Relaxed point defects in RbInO2 (R-3m)

Each is one defect in a periodic cell, named by the atoms that it adds and removes. Nearby atoms may have rearranged, and its site needn't be the most stable one. Unless it was free, the lattice is the bulk crystal's, which may come from another functional.

One O vacancy (In12O23Rb12, charge +2), relaxed in r2SCAN:
47
Lattice="-6.691 1.9315 -6.3998 -1.6727 -6.7603 -6.3998 -8.3637 0.9658 6.3998" pbc="T T T"
O -9.946 -3.915 -10.593
In -8.358 -2.724 -9.715
O -5.063 -4.845 -8.495
O -6.732 -1.959 -8.496
O -9.991 -1.949 -8.493
Rb -13.39 -3.854 -6.427
Rb -8.347 -0.948 -6.413
Rb -6.683 -3.856 -6.327
Rb -10.049 -3.846 -6.342
O -10.106 -0.038 -4.36
O -6.663 -5.8 -4.305
O -11.74 -2.917 -4.318
O -8.358 -2.867 -4.305
O -5.014 -2.891 -4.294
O -15.147 -2.947 -4.209
O -6.691 0.11 -4.192
In -8.522 0.877 -3.304
In -4.868 0.89 -3.312
In -11.673 -4.835 -3.212
In -8.346 -4.816 -3.192
In -5.014 -4.828 -3.172
In -10.067 -1.957 -3.2
In -13.388 -1.933 -3.192
In -6.692 -1.924 -3.173
In -3.335 -1.924 -3.212
In -11.749 0.954 -3.201
O -10.036 -3.859 -2.087
O -6.678 -3.853 -2.083
O -11.723 -0.972 -2.092
O -1.675 -0.964 -2.106
O -8.358 -0.92 -2.095
O -5.013 -0.915 -2.094
O -13.378 1.934 -2.087
O -9.999 1.917 -2.096
Rb -10.035 -5.791 -0.025
Rb -11.719 -2.904 -0.024
Rb -8.364 -2.905 -0.029
Rb -5.02 -2.896 -0.019
Rb -13.396 -0.003 -0.026
Rb -10.035 0.004 -0.03
Rb -3.326 0.009 -0.014
Rb -6.684 -0.015 0.06
O -10.034 -1.868 2.026
O -11.657 0.94 2.027
O -6.727 -1.945 2.081
O -8.331 0.987 2.074
In -8.353 -0.928 3.189

One O vacancy (In12O23Rb12, charge +1, atomic moments summing to 0.6 μB), loosely relaxed in r2SCAN:
47
Lattice="-6.691 1.9315 -6.3998 -1.6727 -6.7603 -6.3998 -8.3637 0.9658 6.3998" pbc="T T T"
O -10.002 -3.882 -10.668
In -8.361 -2.818 -9.649
O -5.035 -4.83 -8.49
O -10.023 -1.938 -8.485
O -6.703 -1.943 -8.49
Rb -13.386 -3.855 -6.417
Rb -10.044 -3.854 -6.373
Rb -6.681 -3.856 -6.364
Rb -8.356 -0.957 -6.413
O -6.68 -5.795 -4.317
O -15.091 -2.914 -4.278
O -11.719 -2.906 -4.322
O -8.362 -2.885 -4.317
O -5.017 -2.893 -4.312
O -10.057 -0.009 -4.332
O -6.692 0.045 -4.27
In -4.951 0.933 -3.25
In -11.692 -4.83 -3.208
In -8.356 -4.822 -3.197
In -5.02 -4.825 -3.188
In -13.381 -1.928 -3.199
In -10.048 -1.943 -3.202
In -6.692 -1.93 -3.189
In -3.343 -1.927 -3.208
In -8.436 0.926 -3.246
In -11.729 0.964 -3.204
O -10.036 -3.86 -2.089
O -6.686 -3.857 -2.085
O -11.711 -0.965 -2.093
O -1.674 -0.964 -2.099
O -8.359 -0.946 -2.087
O -5.02 -0.946 -2.086
O -13.38 1.934 -2.088
O -10.021 1.929 -2.088
Rb -11.71 -2.897 -0.016
Rb -8.363 -2.901 -0.018
Rb -5.016 -2.893 -0.007
Rb -13.385 0.002 -0.017
Rb -10.039 0.002 -0.01
Rb -6.688 -0.007 0.028
Rb -3.338 0.005 -0.014
O -10.037 -1.915 2.065
O -6.708 -1.933 2.076
O -11.698 0.961 2.064
O -8.351 0.976 2.074
In -8.358 -0.946 3.193
Rb -8.364 0.968 6.382

One In vacancy (In11O24Rb12, charge -3), relaxed in r2SCAN:
47
Lattice="-6.691 1.9315 -6.3998 -1.6727 -6.7603 -6.3998 -8.3637 0.9658 6.3998" pbc="T T T"
In -8.359 -2.907 -9.605
O -8.353 -4.827 -8.452
O -5.056 -4.825 -8.496
O -6.703 -1.974 -8.497
O -9.994 -1.933 -8.474
Rb -13.411 -3.852 -6.53
Rb -3.431 -3.868 -6.367
Rb -5.06 -1.046 -6.365
Rb -8.318 -0.895 -6.441
Rb -10.004 -3.883 -6.277
Rb -11.607 -0.912 -6.348
Rb -6.762 -3.909 -6.241
O -6.436 -5.935 -4.423
O -15.062 -2.907 -4.356
O -11.749 -2.901 -4.386
O -8.354 -2.612 -4.425
O -3.306 -5.804 -4.31
O -5.009 -2.897 -4.31
O -10.014 0.009 -4.274
O -6.675 0.034 -4.31
In -11.651 -4.828 -3.245
In -5.074 -4.839 -3.163
In -10.008 -1.982 -3.205
In -6.723 -1.982 -3.165
In -13.385 -1.939 -3.224
In -3.344 -1.936 -3.205
In -11.735 1.008 -3.204
In -8.357 0.965 -3.185
In -5.019 0.967 -3.203
O -11.729 -0.983 -2.133
O -1.679 -0.974 -2.098
O -4.994 -0.937 -2.074
O -10.289 -3.731 -1.985
O -8.341 -0.932 -2.022
O -13.388 1.638 -1.982
O -9.993 1.925 -2.022
O -6.442 -3.724 -1.935
Rb -9.962 -5.757 -0.166
Rb -8.365 -2.937 -0.132
Rb -10.135 -0.062 -0.06
Rb -3.257 -0.003 -0.041
Rb -6.686 0.03 0.124
O -8.609 0.817 1.928
O -6.711 -1.974 2.013
O -10.057 -1.969 2.065
O -11.748 0.96 2.065
In -8.329 -0.925 3.158

One In vacancy (In11O24Rb12, charge -2, atomic moments summing to 0.8 μB), relaxed in r2SCAN:
47
Lattice="-6.691 1.9315 -6.3998 -1.6727 -6.7603 -6.3998 -8.3637 0.9658 6.3998" pbc="T T T"
In -8.358 -2.91 -9.604
O -8.356 -4.83 -8.46
O -5.053 -4.826 -8.49
O -6.701 -1.97 -8.492
O -10.004 -1.935 -8.478
Rb -13.407 -3.856 -6.512
Rb -3.42 -3.863 -6.359
Rb -5.051 -1.037 -6.359
Rb -8.326 -0.903 -6.448
Rb -10.007 -3.878 -6.297
Rb -6.756 -3.903 -6.266
Rb -11.627 -0.924 -6.348
O -6.453 -5.929 -4.415
O -11.742 -2.904 -4.369
O -8.357 -2.626 -4.417
O -3.309 -5.805 -4.317
O -15.059 -2.905 -4.348
O -5.014 -2.899 -4.312
O -10.019 0.005 -4.285
O -6.677 0.03 -4.316
In -11.682 -4.824 -3.226
In -5.044 -4.842 -3.182
In -10.017 -1.968 -3.204
In -6.71 -1.954 -3.183
In -13.386 -1.94 -3.217
In -3.344 -1.936 -3.204
In -11.726 0.994 -3.203
In -8.356 0.965 -3.191
In -5.021 0.969 -3.204
O -11.723 -0.979 -2.123
O -1.674 -0.973 -2.097
O -5 -0.946 -2.078
O -10.273 -3.737 -1.992
O -6.463 -3.736 -1.969
O -8.342 -0.941 -2.039
O -13.386 1.652 -1.99
O -10 1.93 -2.039
Rb -9.969 -5.763 -0.142
Rb -8.365 -2.931 -0.111
Rb -10.114 -0.05 -0.061
Rb -3.267 -0.008 -0.048
Rb -6.687 0.025 0.102
O -6.709 -1.965 2.031
O -8.588 0.831 1.962
O -10.05 -1.961 2.069
O -11.738 0.96 2.07
In -8.341 -0.952 3.175

One interstitial O atom (In12O25Rb12, charge -2), relaxed in r2SCAN:
49
Lattice="-6.691 1.9315 -6.3998 -1.6727 -6.7603 -6.3998 -8.3637 0.9658 6.3998" pbc="T T T"
In -8.386 -2.898 -9.615
O -5.029 -5.086 -8.588
O -6.913 -1.813 -8.582
O -8.409 -4.856 -8.486
O -10.052 -1.932 -8.438
O -5.006 -2.904 -7.185
Rb -10.078 -3.863 -6.395
Rb -8.297 -0.998 -6.417
Rb -6.916 -3.988 -6.33
Rb -13.369 -3.821 -6.321
Rb -11.688 -0.953 -6.322
O -9.962 0.044 -4.396
O -6.687 -5.805 -4.28
O -3.365 -5.808 -4.279
O -15.084 -2.913 -4.292
O -11.715 -2.886 -4.269
O -8.374 -2.885 -4.28
O -13.377 -0.008 -4.27
O -6.713 -0.008 -4.28
O -5.039 -2.907 -4.199
In -11.71 -4.847 -3.228
In -8.362 -4.826 -3.181
In -5.02 -4.811 -3.17
In -10.015 -1.924 -3.217
In -6.679 -1.94 -3.169
In -3.349 -1.933 -3.196
In -5.031 0.944 -3.217
In -11.694 0.983 -3.22
In -8.375 0.96 -3.187
In -13.379 -1.935 -2.818
O -11.468 -0.823 -2.188
O -10.001 -3.889 -2.106
O -8.329 -0.975 -2.056
O -1.668 -0.963 -2.075
O -10.029 1.968 -2.058
O -6.708 -3.873 -2.024
O -5.028 -0.982 -2.038
Rb -10.096 -0.035 -0.032
Rb -6.71 -0.033 0.005
Rb -0.018 -0.013 -0.008
Rb -3.344 0.081 -0.018
Rb -11.481 -3.037 0.058
Rb -8.317 -2.908 0.079
Rb -13.394 0.252 0.053
O -10.072 -1.884 2.047
O -11.688 0.908 2.041
O -8.36 0.968 2.045
In -8.378 -0.957 3.175
O -6.694 0.045 4.295

One interstitial O atom (In12O25Rb12, charge -1, atomic moments summing to 0.9 μB), loosely relaxed in r2SCAN:
49
Lattice="-6.691 1.9315 -6.3998 -1.6727 -6.7603 -6.3998 -8.3637 0.9658 6.3998" pbc="T T T"
O -10.069 -3.912 -10.646
In -8.419 -2.915 -9.573
O -5.091 -5.034 -8.527
O -6.896 -1.888 -8.52
O -8.394 -4.845 -8.44
O -10.084 -1.93 -8.442
Rb -10.03 -3.875 -6.375
Rb -13.364 -3.848 -6.369
Rb -6.614 -3.82 -6.431
Rb -8.37 -0.983 -6.393
Rb -6.715 1.91 -6.399
Rb -11.717 -0.97 -6.347
Rb -5.094 -0.71 -6.262
Rb -3.144 -4.068 -6.236
O -10.003 0.022 -4.364
O -6.703 -5.787 -4.313
O -15.104 -2.922 -4.312
O -11.743 -2.89 -4.264
O -8.368 -2.91 -4.312
O -5.035 -2.909 -4.266
O -13.396 -0.029 -4.265
O -6.745 -0.005 -4.253
In -11.742 -4.846 -3.181
In -8.383 -4.837 -3.194
In -5.038 -4.82 -3.168
In -6.696 -1.954 -3.172
In -10.01 -1.943 -3.208
In -3.361 -1.939 -3.181
In -5.063 0.925 -3.18
In -11.707 1.002 -3.214
In -13.453 -1.97 -3.115
In -8.4 0.945 -3.144
O -10.027 -3.881 -2.092
O -6.721 -3.88 -2.05
O -1.686 -0.972 -2.053
O -11.372 -0.761 -2.141
O -13.393 1.954 -2.094
O -8.334 -0.992 -2.05
O -5.045 -1.011 -2.044
O -10.045 1.973 -2.049
O -12.935 -1.7 -1.167
Rb -8.337 -2.89 0.029
Rb -10.089 -0.031 0.032
Rb -6.698 0.015 0.022
Rb -3.364 0.005 0.001
O -10.067 -1.916 2.093
O -11.717 0.928 2.084
O -8.388 0.956 2.091
In -8.394 -0.98 3.22

One interstitial Rb atom (In12O24Rb13, charge +1), relaxed in r2SCAN:
49
Lattice="-6.691 1.9315 -6.3998 -1.6727 -6.7603 -6.3998 -8.3637 0.9658 6.3998" pbc="T T T"
O -10.039 -3.877 -10.671
In -8.355 -2.906 -9.558
O -5.002 -4.832 -8.599
O -6.684 -1.916 -8.594
O -8.381 -4.838 -8.478
O -10.017 -1.927 -8.477
Rb -5.188 -3.007 -6.935
Rb -10.268 -3.839 -6.455
Rb -13.329 -3.718 -6.451
Rb -8.304 -1.019 -6.395
Rb -7.417 -4.28 -6.062
O -15.104 -2.922 -4.393
O -11.68 -2.881 -4.356
O -4.993 -2.881 -4.297
O -10.025 0.009 -4.314
O -6.705 0.009 -4.272
O -6.684 -5.834 -4.225
O -8.399 -2.869 -4.224
In -13.382 -1.93 -3.431
In -11.676 -4.823 -3.213
In -5.003 -4.826 -3.193
In -10.047 -1.914 -3.18
In -6.683 -1.918 -3.195
In -3.316 -1.913 -3.169
In -11.702 0.951 -3.182
In -8.382 0.957 -3.186
In -5.021 0.979 -3.16
In -8.367 -4.83 -3.111
O -10.03 -3.871 -2.067
O -6.648 -3.837 -2.084
O -11.738 -0.98 -2.106
O -8.382 -0.968 -2.064
O -5.008 -0.95 -2.079
O -1.653 -0.953 -2.069
O -13.385 1.942 -2.064
O -10.052 1.917 -2.066
Rb -8.212 -2.921 -0.054
Rb -6.779 -0.199 -0.054
Rb -4.894 -2.824 -0.008
Rb -0.098 -0.054 -0.039
Rb -10.058 -0.013 0.006
Rb -3.365 0.082 0.001
Rb -13.278 0.571 0.248
Rb -11.151 -3.096 0.253
O -6.666 -1.912 2.043
O -9.986 -1.887 2.132
O -11.649 0.988 2.128
O -8.308 1 2.06
In -8.342 -0.936 3.191

One interstitial In atom (In13O24Rb12, charge +3), loosely relaxed in r2SCAN:
49
Lattice="-6.691 1.9315 -6.3998 -1.6727 -6.7603 -6.3998 -8.3637 0.9658 6.3998" pbc="T T T"
In -8.421 -2.954 -9.645
O -5.081 -4.941 -8.657
O -6.82 -1.931 -8.658
O -8.397 -4.85 -8.486
O -10.035 -1.949 -8.471
Rb -3.45 -4.415 -6.728
Rb -5.552 -0.782 -6.731
Rb -6.658 -3.845 -6.472
Rb -13.366 -3.922 -6.439
Rb -16.654 -3.82 -6.38
Rb -9.974 -3.727 -6.369
Rb -11.832 -1.036 -6.331
Rb -8.527 -0.955 -6.259
O -6.656 -5.753 -4.356
O -15.106 -2.929 -4.38
O -8.31 -2.889 -4.356
O -4.872 -2.814 -4.437
O -3.356 -5.807 -4.341
O -6.706 -0.005 -4.342
O -11.711 -2.815 -4.175
O -13.311 -0.043 -4.175
O -10.151 -0.067 -4.137
In -11.664 -4.841 -3.275
In -8.303 -4.794 -3.252
In -13.514 -2.008 -3.27
In -4.998 -4.813 -3.246
In -9.945 -1.982 -3.155
In -6.665 -1.924 -3.246
In -5.095 0.943 -3.246
In -8.357 0.967 -3.219
In -11.705 1.068 -3.154
In -3.312 -1.916 -2.763
O -9.974 -3.886 -2.151
O -6.607 -3.816 -2.167
O -8.29 -0.992 -2.149
O -5.029 -0.959 -2.072
O -10.02 2.005 -2.149
O -1.605 -0.928 -2.036
O -11.675 -0.943 -1.18
Rb -9.508 0.302 -0.283
Rb -8.407 -2.857 -0.038
Rb -6.54 -0.015 0.029
Rb -3.414 -0.147 0.14
In -11.677 -0.945 0.908
O -10.148 -1.843 1.991
O -11.687 0.827 1.992
O -8.35 0.973 2.064
In -8.351 -0.922 3.123
O -6.678 0.064 4.247

One interstitial In atom (In13O24Rb12, charge +1), loosely relaxed in r2SCAN:
49
Lattice="-6.691 1.9315 -6.3998 -1.6727 -6.7603 -6.3998 -8.3637 0.9658 6.3998" pbc="T T T"
In -8.382 -2.927 -9.59
O -5.071 -4.867 -8.589
O -6.752 -1.959 -8.592
O -8.387 -4.843 -8.48
O -10.042 -1.978 -8.354
Rb -13.371 -3.986 -6.411
Rb -9.952 -3.792 -6.359
Rb -6.591 -3.807 -6.414
Rb -16.637 -3.812 -6.347
Rb -11.837 -1.04 -6.329
Rb -8.43 -0.983 -6.276
O -6.666 -5.752 -4.35
O -15.069 -2.908 -4.357
O -11.718 -2.947 -4.357
O -3.328 -5.757 -4.328
O -8.314 -2.898 -4.35
O -10.042 -0.005 -4.337
O -6.648 -0.003 -4.328
O -4.946 -2.857 -4.158
In -11.682 -4.85 -3.258
In -13.407 -1.946 -3.276
In -8.339 0.979 -3.274
In -8.327 -4.809 -3.245
In -5.019 -4.822 -3.18
In -10.039 -1.941 -3.244
In -6.685 -1.936 -3.181
In -11.718 0.966 -3.245
In -5.051 0.964 -3.188
In -3.325 -1.921 -2.612
O -9.985 -3.878 -2.193
O -11.732 -0.979 -2.203
O -8.325 -0.981 -2.191
O -10.03 1.97 -2.191
O -6.692 -3.864 -2.068
O -5.061 -0.949 -1.953
O -1.587 -0.919 -1.936
Rb -11.739 -3.364 -0.387
Rb -13.802 0.205 -0.39
Rb -9.601 0.249 -0.358
Rb -8.464 -2.83 -0.012
Rb -6.585 0.036 0.04
Rb -3.392 -0.052 0.124
In -11.709 -0.963 1.098
O -6.739 -1.916 2.043
O -8.389 0.951 2.046
O -10.14 -1.875 2.254
O -11.71 0.847 2.259
In -8.368 -0.933 3.141
O -6.676 0.051 4.206

One interstitial In atom (In13O24Rb12, charge +2, atomic moments summing to 0.9 μB), loosely relaxed in r2SCAN:
49
Lattice="-6.691 1.9315 -6.3998 -1.6727 -6.7603 -6.3998 -8.3637 0.9658 6.3998" pbc="T T T"
In -8.383 -2.94 -9.605
O -5.059 -4.905 -8.611
O -6.777 -1.93 -8.613
O -8.389 -4.845 -8.487
O -10.034 -1.974 -8.385
Rb -13.372 -3.934 -6.424
Rb -16.655 -3.822 -6.353
Rb -9.974 -3.803 -6.365
Rb -6.631 -3.831 -6.441
Rb -11.817 -1.028 -6.313
Rb -8.422 -0.985 -6.253
O -15.068 -2.907 -4.352
O -6.668 -5.757 -4.346
O -3.335 -5.752 -4.331
O -11.716 -2.915 -4.323
O -8.319 -2.898 -4.346
O -10.06 -0.014 -4.299
O -6.648 -0.012 -4.331
O -4.948 -2.857 -4.244
In -11.666 -4.837 -3.27
In -8.321 -4.805 -3.251
In -13.408 -1.948 -3.263
In -8.343 0.976 -3.257
In -5.018 -4.837 -3.192
In -10.031 -1.94 -3.221
In -6.697 -1.929 -3.192
In -11.714 0.973 -3.22
In -5.064 0.97 -3.204
In -3.314 -1.914 -2.542
O -9.978 -3.882 -2.181
O -8.325 -0.977 -2.171
O -10.025 1.968 -2.17
O -6.65 -3.841 -2.105
O -11.736 -0.982 -2.066
O -5.053 -0.944 -1.985
O -1.584 -0.916 -1.968
Rb -11.742 -3.314 -0.39
Rb -13.763 0.178 -0.393
Rb -9.671 0.207 -0.347
Rb -8.419 -2.856 -0.025
Rb -6.606 0.022 0.034
Rb -3.389 -0.041 0.147
In -11.73 -0.976 1.19
O -8.399 0.945 2.037
O -6.709 -1.929 2.077
O -10.141 -1.871 2.16
O -11.707 0.846 2.162
In -8.35 -0.926 3.129
O -6.677 0.058 4.218

O in place of one Rb atom (In12O25Rb11, charge +1), loosely relaxed in r2SCAN:
48
Lattice="-6.691 1.9315 -6.3998 -1.6727 -6.7603 -6.3998 -8.3637 0.9658 6.3998" pbc="T T T"
O -10.077 -3.857 -10.625
In -8.368 -2.933 -9.587
O -4.976 -4.84 -8.474
O -10.029 -1.9 -8.473
O -6.688 -1.881 -8.516
O -8.347 -4.829 -8.445
Rb -10.058 -3.852 -6.417
Rb -6.674 -3.889 -6.406
Rb -8.273 -0.894 -6.373
Rb -5.058 -0.924 -6.35
Rb -13.512 -3.906 -6.331
O -8.352 -2.872 -4.359
O -9.968 -0.014 -4.354
O -5.085 -2.968 -4.332
O -11.732 -2.847 -4.346
O -6.802 -5.873 -4.181
O -15.033 -2.894 -4.239
O -6.631 -0.025 -4.236
In -3.482 -2.033 -3.276
In -11.568 0.878 -3.282
In -5.053 -4.868 -3.15
In -11.666 -4.724 -3.233
In -8.412 -4.731 -3.231
In -13.38 -1.932 -3.167
In -10.013 -1.899 -3.23
In -6.707 -1.932 -3.183
In -8.293 0.968 -3.206
In -4.997 0.964 -3.171
O -10.037 -3.769 -2.174
O -6.72 -3.884 -2.078
O -8.362 -0.966 -2.077
O -4.956 -0.998 -2.065
O -11.72 -0.923 -2.092
O -10.081 1.893 -2.063
O -1.256 -0.775 -1.876
Rb -8.451 -3.068 -0.007
Rb -11.628 -3.03 -0.001
Rb -5.033 -2.909 -0.013
Rb -10.042 -0.028 -0.021
Rb -6.673 -0.027 -0.03
Rb -3.21 0.001 0.036
O -10.088 -1.898 2.13
O -6.642 -1.88 2.122
O -8.356 0.937 2.094
O -11.6 0.888 2.217
In -8.364 -1.04 3.047
O -7.213 0.22 4.612
O -8.434 0.406 5.426

O in place of one Rb atom (In12O25Rb11, charge -1), loosely relaxed in r2SCAN:
48
Lattice="-6.691 1.9315 -6.3998 -1.6727 -6.7603 -6.3998 -8.3637 0.9658 6.3998" pbc="T T T"
In -8.367 -2.879 -9.619
O -8.369 -4.82 -8.476
O -4.972 -4.819 -8.471
O -6.69 -1.916 -8.5
Rb -8.332 -0.976 -6.46
Rb -13.716 -3.896 -6.397
Rb -6.655 -3.893 -6.42
Rb -10.085 -3.835 -6.417
O -6.689 0.896 -5.672
O -11.718 -2.886 -4.356
O -6.666 -5.777 -4.347
O -8.333 -2.889 -4.339
O -5.044 -2.878 -4.328
O -10.025 0.016 -4.319
O -6.699 0.142 -4.334
O -3.393 -5.731 -4.216
O -15.023 -2.838 -4.227
In -11.691 -4.822 -3.225
In -8.382 -4.85 -3.218
In -5.039 -4.81 -3.176
In -6.693 -1.979 -3.19
In -13.361 -1.906 -3.204
In -10.026 -1.922 -3.241
In -3.357 -1.907 -3.249
In -11.715 0.975 -3.24
In -8.402 1.045 -3.189
In -4.973 1.046 -3.198
O -10.02 -3.832 -2.164
O -1.695 -0.967 -2.201
O -5.064 -0.921 -2.158
O -6.704 -3.867 -2.078
O -3.362 -3.809 -2.093
O -11.68 -0.966 -2.115
O -8.314 -0.933 -2.148
O -10.082 1.94 -2.055
Rb -13.392 -0.02 -0.059
Rb -11.63 -3.01 -0.006
Rb -8.444 -3.007 -0.001
Rb -5.025 -2.878 -0.018
Rb -10.049 0.004 -0.019
Rb -6.645 -0.008 -0.013
Rb -3.008 -0.048 0.003
O -10.045 -1.927 2.046
O -6.697 -1.937 2.039
O -8.362 0.978 2.021
O -11.731 0.998 2.059
In -8.37 -0.952 3.194
O -6.678 -0.016 4.205

O in place of one Rb atom (In12O25Rb11, charge -3), relaxed in r2SCAN:
48
Lattice="-6.691 1.9315 -6.3998 -1.6727 -6.7603 -6.3998 -8.3637 0.9658 6.3998" pbc="T T T"
O -10.11 -3.823 -10.525
In -8.36 -2.91 -9.597
O -4.98 -4.858 -8.452
O -6.696 -1.887 -8.452
O -8.358 -4.826 -8.404
O -10.023 -1.892 -8.431
Rb -13.719 -3.871 -6.394
Rb -10.06 -3.823 -6.404
Rb -6.612 -3.818 -6.401
Rb -8.185 -0.663 -6.41
O -6.658 -5.762 -4.364
O -11.75 -2.89 -4.372
O -8.32 -2.885 -4.368
O -5.022 -2.898 -4.302
O -10.026 0.006 -4.336
O -14.988 -2.861 -4.119
O -6.691 -0.081 -4.126
In -10.028 -1.914 -3.265
In -3.366 -1.946 -3.25
In -11.691 0.963 -3.262
In -11.702 -4.839 -3.207
In -8.397 -4.848 -3.211
In -13.36 -1.92 -3.152
In -8.331 0.985 -3.192
In -5.025 0.975 -3.195
In -5.038 -4.826 -3.14
In -6.701 -1.95 -3.142
O -10.037 -3.78 -2.283
O -1.736 -1.005 -2.283
O -6.703 -3.87 -2.069
O -11.706 -0.965 -2.103
O -8.408 -0.979 -2.041
O -4.979 -0.973 -2.035
O -10.071 1.897 -2.039
O -10.036 -5.773 0
Rb -11.562 -3.151 -0.002
Rb -8.554 -3.213 0.003
Rb -5.021 -2.897 -0.003
Rb -10.114 -0.051 -0.005
Rb -6.669 -0.043 -0.002
Rb -2.995 0.002 -0.01
Rb -13.53 0.264 -0.004
O -10.032 -1.979 2.05
O -6.706 -1.972 2.029
O -11.746 0.991 2.05
O -8.37 0.961 2.001
In -8.367 -0.957 3.191
O -6.621 -0.04 4.123

O in place of one Rb atom (In12O25Rb11, charge +2, atomic moments summing to 0.9 μB), loosely relaxed in r2SCAN:
48
Lattice="-6.691 1.9315 -6.3998 -1.6727 -6.7603 -6.3998 -8.3637 0.9658 6.3998" pbc="T T T"
O -10.08 -3.859 -10.63
In -8.385 -2.932 -9.582
O -8.348 -4.835 -8.458
O -4.969 -4.842 -8.482
O -10.037 -1.898 -8.476
O -6.694 -1.88 -8.522
Rb -3.269 -4.002 -6.397
Rb -10.058 -3.857 -6.429
Rb -6.678 -3.889 -6.419
Rb -8.278 -0.897 -6.371
Rb -13.502 -3.909 -6.326
Rb -5.047 -0.94 -6.349
O -8.366 -2.876 -4.353
O -5.101 -2.973 -4.334
O -11.722 -2.852 -4.336
O -9.969 -0.016 -4.349
O -6.801 -5.875 -4.193
O -15.031 -2.892 -4.223
O -6.639 -0.028 -4.24
In -8.395 -4.739 -3.254
In -3.499 -2.044 -3.287
In -11.572 0.882 -3.284
In -5.057 -4.874 -3.154
In -11.681 -4.726 -3.244
In -13.373 -1.925 -3.158
In -10.017 -1.893 -3.235
In -6.709 -1.946 -3.18
In -8.306 0.978 -3.206
In -4.997 0.961 -3.159
O -10.031 -3.783 -2.181
O -6.732 -3.891 -2.086
O -8.356 -0.969 -2.096
O -4.976 -1.003 -2.077
O -11.713 -0.929 -2.096
O -10.084 1.893 -2.067
O -1.177 -0.745 -1.797
Rb -8.451 -3.07 -0.002
Rb -5.039 -2.913 -0.016
Rb -10.04 -0.034 -0.024
Rb -6.683 -0.03 -0.028
Rb -3.237 -0.004 0.038
O -10.098 -1.898 2.137
O -6.645 -1.884 2.132
O -8.368 0.928 2.128
O -11.606 0.883 2.226
In -8.374 -1.056 3.04
O -7.185 0.209 4.619
O -8.364 0.551 5.395

O in place of one Rb atom (In12O25Rb11, charge -2, atomic moments summing to 0.8 μB), relaxed in r2SCAN:
48
Lattice="-6.691 1.9315 -6.3998 -1.6727 -6.7603 -6.3998 -8.3637 0.9658 6.3998" pbc="T T T"
O -10.075 -3.846 -10.565
In -8.362 -2.905 -9.579
O -4.986 -4.848 -8.465
O -6.692 -1.896 -8.463
O -8.361 -4.828 -8.407
O -10.025 -1.897 -8.446
Rb -13.653 -3.864 -6.398
Rb -10.061 -3.823 -6.402
Rb -6.631 -3.829 -6.396
Rb -5.134 -0.766 -6.402
Rb -8.226 -0.73 -6.404
O -6.657 -5.777 -4.356
O -11.745 -2.89 -4.356
O -8.333 -2.879 -4.357
O -5.014 -2.894 -4.308
O -10.032 0.001 -4.316
O -15.027 -2.882 -4.166
O -6.695 -0.041 -4.167
In -11.704 -4.836 -3.225
In -8.382 -4.841 -3.233
In -5.024 -4.827 -3.165
In -13.375 -1.927 -3.17
In -10.034 -1.926 -3.24
In -6.694 -1.938 -3.166
In -3.353 -1.937 -3.234
In -11.703 0.963 -3.241
In -8.346 0.976 -3.172
In -5.024 0.972 -3.18
O -10.033 -3.823 -2.24
O -1.7 -0.983 -2.238
O -6.696 -3.865 -2.089
O -11.714 -0.969 -2.096
O -8.395 -0.985 -2.048
O -4.983 -0.973 -2.049
O -10.071 1.912 -2.048
O -10.038 -5.78 -0.003
Rb -11.595 -3.094 -0.002
Rb -8.505 -3.138 -0.001
Rb -5.02 -2.897 -0.002
Rb -10.096 -0.036 -0.007
Rb -6.666 -0.042 -0.001
Rb -3.07 0 -0.004
O -6.704 -1.967 2.043
O -8.367 0.962 2.003
O -10.035 -1.969 2.06
O -11.742 0.983 2.06
In -8.365 -0.96 3.175
O -6.652 -0.018 4.162

O in place of one In atom (In11O25Rb12, charge +1, atomic moments summing to 1.7 μB), loosely relaxed in r2SCAN:
48
Lattice="-6.691 1.9315 -6.3998 -1.6727 -6.7603 -6.3998 -8.3637 0.9658 6.3998" pbc="T T T"
In -8.389 -2.949 -9.592
O -8.375 -4.832 -8.461
O -5.077 -4.797 -8.452
O -10.024 -1.928 -8.495
O -6.688 -1.965 -8.446
Rb -10.017 -3.859 -6.363
Rb -13.396 -3.831 -6.44
Rb -11.671 -0.942 -6.357
Rb -8.341 -0.924 -6.435
Rb -5.021 -0.922 -6.37
Rb -6.735 -3.899 -6.286
Rb -3.431 -3.808 -6.35
O -6.482 -5.95 -4.417
O -8.344 -2.681 -4.365
O -3.333 -5.813 -4.319
O -15.051 -2.877 -4.314
O -11.715 -2.914 -4.314
O -5.022 -2.86 -4.325
O -9.979 -0.053 -4.333
O -6.656 0.047 -4.33
In -11.609 0.93 -3.31
O -8.715 -5.481 -3.233
In -5.019 -4.84 -3.231
In -10.01 -1.971 -3.164
In -13.378 -1.937 -3.191
In -6.675 -1.881 -3.21
In -3.368 -1.929 -3.209
In -8.346 0.96 -3.199
In -5.024 0.991 -3.193
In -11.774 -4.762 -3.097
O -1.614 -0.977 -2.163
O -11.734 -0.881 -2.102
O -8.345 -0.944 -2.06
O -4.985 -0.932 -2.089
O -10.053 1.923 -2.072
O -10.271 -3.752 -1.968
O -6.505 -3.742 -2.046
Rb -8.374 -2.932 -0.111
Rb -3.256 -0.015 -0.067
Rb -10.028 -5.73 -0.008
Rb -10.007 0.001 -0.035
Rb -6.638 -0.004 -0.005
O -10.066 -1.961 2.042
O -6.721 -1.912 2.114
O -11.643 0.994 2.086
O -8.123 0.937 2.293
In -8.467 -1.165 3.176
O -6.831 0.195 4.072
